Relaxed structures: P63/m Nb3Te4(11-20) on Pnma BaSi2O5(100)

2 cells of Nb3Te4(11-20) on 4 of BaSi2O5(100), with [0001] along [010]; the film is strained by +5.0% and −1.6% in the plane and −2.1% along its normal. The learned potential PET-MAD placed the film on the substrate, for up to three pairs of terminations. DFT then relaxed up to 6 Å on each side of the interface, with the rest of the substrate held and the rest of the film rigid, and the same atoms of each slab alone.

The interface (24 Ba, 36 Nb, 120 O, 48 Si and 48 Te atoms), relaxed in r2SCAN+rVV10:
276
Lattice="0 7.658 0 -18.3226 0 0 0 0 50.4" pbc="T T F"
Ba -15.06 1.917 6.606
Ba -10.48 1.917 6.606
Ba -5.899 1.917 6.606
Ba -1.319 1.917 6.606
O -17.139 0.407 6.952
O -12.558 0.407 6.952
O -7.978 0.407 6.952
O -3.397 0.407 6.952
O -17.138 3.424 6.955
O -12.557 3.424 6.955
O -7.977 3.424 6.955
O -3.396 3.424 6.955
O -18.118 5.745 7.927
O -13.538 5.745 7.927
O -8.957 5.745 7.927
O -4.376 5.745 7.927
Si -17.67 4.213 8.21
Si -13.089 4.213 8.21
Si -8.508 4.213 8.21
Si -3.928 4.213 8.21
Si -17.669 7.277 8.209
Si -13.089 7.277 8.209
Si -8.508 7.277 8.209
Si -3.927 7.277 8.209
O -14.442 0.405 8.737
O -9.861 0.405 8.737
O -5.281 0.405 8.737
O -0.7 0.405 8.737
O -14.445 3.428 8.736
O -9.865 3.428 8.736
O -5.284 3.428 8.736
O -0.703 3.428 8.736
O -16.734 4.273 9.561
O -12.154 4.273 9.561
O -7.573 4.273 9.561
O -2.992 4.273 9.561
O -16.73 7.214 9.557
O -12.15 7.214 9.557
O -7.569 7.214 9.557
O -2.988 7.214 9.557
Si -15.402 0.359 10.06
Si -10.821 0.359 10.06
Si -6.241 0.359 10.06
Si -1.66 0.359 10.06
Si -15.403 3.472 10.06
Si -10.823 3.472 10.06
Si -6.242 3.472 10.06
Si -1.661 3.472 10.06
O -15.844 1.915 10.34
O -11.264 1.915 10.34
O -6.683 1.915 10.34
O -2.103 1.915 10.34
O -14.825 4.107 11.381
O -10.244 4.107 11.381
O -5.664 4.107 11.381
O -1.083 4.107 11.381
O -14.825 7.38 11.381
O -10.244 7.38 11.381
O -5.664 7.38 11.381
O -1.083 7.38 11.381
Ba -17.326 5.743 11.951
Ba -12.746 5.743 11.951
Ba -8.165 5.743 11.951
Ba -3.584 5.743 11.951
Ba -14.738 1.914 13.126
Ba -10.158 1.914 13.126
Ba -5.577 1.914 13.126
Ba -0.996 1.914 13.126
O -17.24 0.278 13.696
O -12.659 0.278 13.696
O -8.078 0.278 13.696
O -3.498 0.278 13.696
O -17.24 3.551 13.696
O -12.659 3.551 13.696
O -8.078 3.551 13.696
O -3.498 3.551 13.696
O -16.175 5.743 14.718
O -11.594 5.743 14.718
O -7.013 5.743 14.718
O -2.433 5.743 14.718
Si -16.654 4.201 15.012
Si -12.073 4.201 15.012
Si -7.493 4.201 15.012
Si -2.912 4.201 15.012
Si -16.654 7.286 15.012
Si -12.073 7.286 15.012
Si -7.493 7.286 15.012
Si -2.912 7.286 15.012
O -15.333 0.453 15.508
O -10.752 0.453 15.508
O -6.171 0.453 15.508
O -1.591 0.453 15.508
O -15.333 3.376 15.508
O -10.752 3.376 15.508
O -6.171 3.376 15.508
O -1.591 3.376 15.508
O -17.623 4.282 16.328
O -13.042 4.282 16.328
O -8.462 4.282 16.328
O -3.881 4.282 16.328
O -17.623 7.205 16.328
O -13.042 7.205 16.328
O -8.462 7.205 16.328
O -3.881 7.205 16.328
Si -14.364 0.372 16.824
Si -9.783 0.372 16.824
Si -5.202 0.372 16.824
Si -0.622 0.372 16.824
Si -14.364 3.457 16.824
Si -9.783 3.457 16.824
Si -5.202 3.457 16.824
Si -0.622 3.457 16.824
O -13.884 1.914 17.118
O -9.304 1.914 17.118
O -4.723 1.914 17.118
O -0.142 1.914 17.118
O -14.949 4.107 18.14
O -10.369 4.107 18.14
O -5.788 4.107 18.14
O -1.207 4.107 18.14
O -14.949 7.38 18.14
O -10.369 7.38 18.14
O -5.788 7.38 18.14
O -1.207 7.38 18.14
Ba -17.029 5.743 18.71
Ba -12.448 5.743 18.71
Ba -7.867 5.743 18.71
Ba -3.287 5.743 18.71
Ba -15.036 1.914 19.885
Ba -10.455 1.914 19.885
Ba -5.875 1.914 19.885
Ba -1.294 1.914 19.885
O -17.151 0.285 20.45
O -12.582 0.289 20.435
O -7.969 0.283 20.437
O -12.582 3.54 20.435
O -7.97 3.546 20.437
O -3.39 0.279 20.457
O -17.151 3.544 20.45
O -3.391 3.549 20.457
O -18.201 5.743 21.467
O -13.585 5.744 21.512
O -8.992 5.744 21.489
O -4.425 5.743 21.501
Si -17.736 4.196 21.763
Si -13.142 4.18 21.762
Si -8.539 4.188 21.761
Si -3.967 4.19 21.78
Si -17.736 7.291 21.763
Si -13.142 7.307 21.762
Si -8.538 7.3 21.761
Si -3.967 7.296 21.78
O -9.87 0.454 22.248
O -9.871 3.376 22.248
O -14.469 0.446 22.277
O -5.291 0.455 22.277
O -0.726 0.451 22.28
O -14.469 3.383 22.277
O -5.291 3.374 22.277
O -0.726 3.377 22.281
O -12.156 4.225 23.067
O -7.58 4.234 23.083
O -3.009 4.248 23.105
O -16.763 4.278 23.076
O -16.763 7.209 23.076
O -3.009 7.238 23.105
O -12.156 7.263 23.066
O -7.579 7.253 23.083
Si -15.447 0.392 23.597
Si -10.803 0.389 23.595
Si -6.231 0.388 23.62
Si -1.664 0.386 23.628
Si -15.447 3.437 23.597
Si -10.803 3.441 23.595
Si -6.231 3.44 23.62
Si -1.664 3.442 23.628
O -15.947 1.914 23.839
O -11.274 1.915 23.898
O -6.698 1.914 23.916
O -2.133 1.914 23.912
O -14.905 4.18 24.88
O -10.242 4.207 24.853
O -5.7 4.236 24.874
O -1.121 4.226 24.884
O -14.906 7.307 24.88
O -10.242 7.282 24.853
O -5.7 7.25 24.874
O -1.12 7.26 24.884
Ba -12.917 5.745 25.095
Ba -8.131 5.744 25.225
Ba -17.386 5.743 25.271
Ba -3.602 5.743 25.265
Te -10.531 1.914 27.356
Te -10.759 5.756 27.81
Nb -12.398 3.521 28.632
Te -1.028 5.759 28.632
Nb -12.393 0.319 28.651
Te -14.279 5.75 28.681
Te -1.165 1.93 28.892
Te -14.579 1.918 28.957
Nb -9.355 0.134 29.409
Nb -9.367 3.732 29.404
Te -7.351 5.761 29.599
Te -7.227 1.937 29.675
Nb -16.981 5.755 29.988
Nb -17.111 1.924 30.125
Nb -0.757 4.023 30.806
Nb -0.758 7.495 30.807
Te -3.959 3.873 30.882
Te -3.954 7.65 30.878
Te -11.47 0.016 31.2
Te -11.507 3.809 31.19
Nb -9.394 5.706 31.526
Nb -9.338 1.951 31.569
Te -16.518 3.868 31.954
Te -16.519 7.636 31.956
Nb -5.44 1.927 32.295
Nb -5.452 5.768 32.319
Te -7.594 0.004 32.941
Te -1.388 1.93 32.889
Te -7.577 3.86 32.952
Te -1.422 5.758 32.989
Nb -3.549 0.026 33.644
Nb -3.549 3.855 33.644
Te -10.636 1.894 34.133
Te -10.636 5.723 34.133
Nb -18.152 0.006 34.47
Nb -18.152 3.835 34.47
Te -16.188 1.913 35.06
Nb -8.045 1.938 35.129
Te -5.026 1.96 35.074
Te -16.188 5.742 35.06
Nb -8.045 5.767 35.129
Te -5.026 5.789 35.074
Nb -10.132 3.825 36.128
Nb -10.132 7.654 36.128
Te -1.987 0.018 36.192
Te -13.155 3.802 36.182
Te -1.987 3.847 36.192
Te -13.155 7.631 36.182
Nb -0.02 1.928 36.785
Nb -0.02 5.757 36.785
Te -7.539 0.036 37.121
Te -7.539 3.865 37.121
Nb -14.636 1.9 37.608
Nb -14.636 5.729 37.608
Te -16.77 0.001 38.296
Te -10.615 1.915 38.285
Te -16.77 3.83 38.296
Te -10.615 5.744 38.285
Nb -12.729 3.826 38.942
Nb -12.729 7.655 38.942
Te -1.769 1.918 39.283
Te -1.769 5.747 39.283
Nb -8.895 0.008 39.665
Nb -8.895 3.837 39.665
Te -6.785 1.925 40.05
Te -6.785 5.754 40.05
Nb -17.524 1.916 40.389
Te -14.232 1.914 40.366
Nb -17.524 5.745 40.389
Te -14.232 5.743 40.366
Nb -1.246 0.003 41.194
Nb -1.246 3.832 41.194
Te -10.92 0.006 41.607
Te -10.92 3.835 41.607
Nb -8.864 1.922 41.867
Nb -8.864 5.751 41.867
Te -17.159 0.002 42.417
Te -3.88 0.005 42.37
Te -17.159 3.831 42.417
Te -3.88 3.834 42.37
Nb -5.91 1.921 42.604
Nb -5.91 5.75 42.604
Te -7.598 0.001 43.821
Te -7.598 3.83 43.821

The strained slab of P63/m Nb3Te4(11-20) alone (36 Nb and 48 Te atoms), relaxed in r2SCAN+rVV10:
84
Lattice="0 7.658 0 -18.3226 0 0 0 0 30.24" pbc="T T F"
Te -10.54 5.75 6.923
Te -10.829 1.924 7.111
Nb -12.408 7.382 8.147
Te -14.283 1.921 8.233
Te -1.048 1.931 8.226
Nb -12.408 4.119 8.15
Te -1.184 5.76 8.503
Te -14.569 5.75 8.56
Nb -9.403 0.045 8.913
Nb -9.4 3.816 8.913
Te -7.329 1.932 9.181
Te -7.356 5.76 9.195
Nb -17.004 1.927 9.546
Nb -17.108 5.754 9.705
Te -4.017 0.045 10.431
Nb -0.776 0.2 10.393
Nb -0.776 3.662 10.394
Te -4.015 3.82 10.43
Te -11.535 0.025 10.709
Te -11.522 3.818 10.711
Nb -9.402 1.911 11.082
Nb -9.452 5.762 11.07
Te -16.533 0.044 11.522
Te -16.533 3.805 11.524
Nb -5.493 5.76 11.843
Nb -5.524 1.937 11.866
Te -1.44 5.76 12.445
Te -7.646 0.01 12.495
Te -1.481 1.93 12.547
Te -7.652 3.856 12.492
Nb -3.611 0.028 13.19
Nb -3.611 3.857 13.19
Te -10.698 1.896 13.679
Te -10.698 5.725 13.679
Nb -18.214 0.007 14.016
Nb -18.214 3.837 14.016
Te -16.25 1.915 14.605
Te -5.087 1.962 14.62
Te -16.25 5.744 14.605
Te -5.087 5.791 14.62
Nb -8.107 1.94 14.675
Nb -8.107 5.769 14.675
Te -2.049 0.02 15.738
Te -13.217 3.804 15.728
Nb -10.194 3.827 15.674
Te -2.049 3.849 15.738
Te -13.217 7.633 15.728
Nb -10.194 7.656 15.674
Nb -0.082 1.93 16.331
Nb -0.082 5.759 16.331
Te -7.601 0.038 16.667
Te -7.601 3.867 16.667
Nb -14.697 1.902 17.154
Nb -14.697 5.731 17.154
Te -16.832 0.003 17.842
Te -10.677 1.917 17.831
Te -16.832 3.832 17.842
Te -10.677 5.746 17.831
Nb -12.791 -0.001 18.488
Nb -12.791 3.828 18.488
Te -1.831 1.92 18.829
Te -1.831 5.749 18.829
Nb -8.957 0.01 19.211
Nb -8.957 3.839 19.211
Te -6.847 1.927 19.596
Te -6.847 5.756 19.596
Nb -17.586 1.918 19.934
Te -14.293 1.916 19.912
Nb -17.586 5.747 19.934
Te -14.293 5.745 19.912
Nb -1.307 0.005 20.739
Nb -1.307 3.834 20.739
Te -10.982 0.008 21.152
Te -10.982 3.837 21.152
Nb -8.926 1.924 21.413
Nb -8.926 5.753 21.413
Te -3.942 0.007 21.916
Te -3.942 3.836 21.916
Te -17.221 0.004 21.963
Te -17.221 3.833 21.963
Nb -5.972 1.923 22.15
Nb -5.972 5.752 22.15
Te -7.66 0.003 23.367
Te -7.66 3.832 23.367
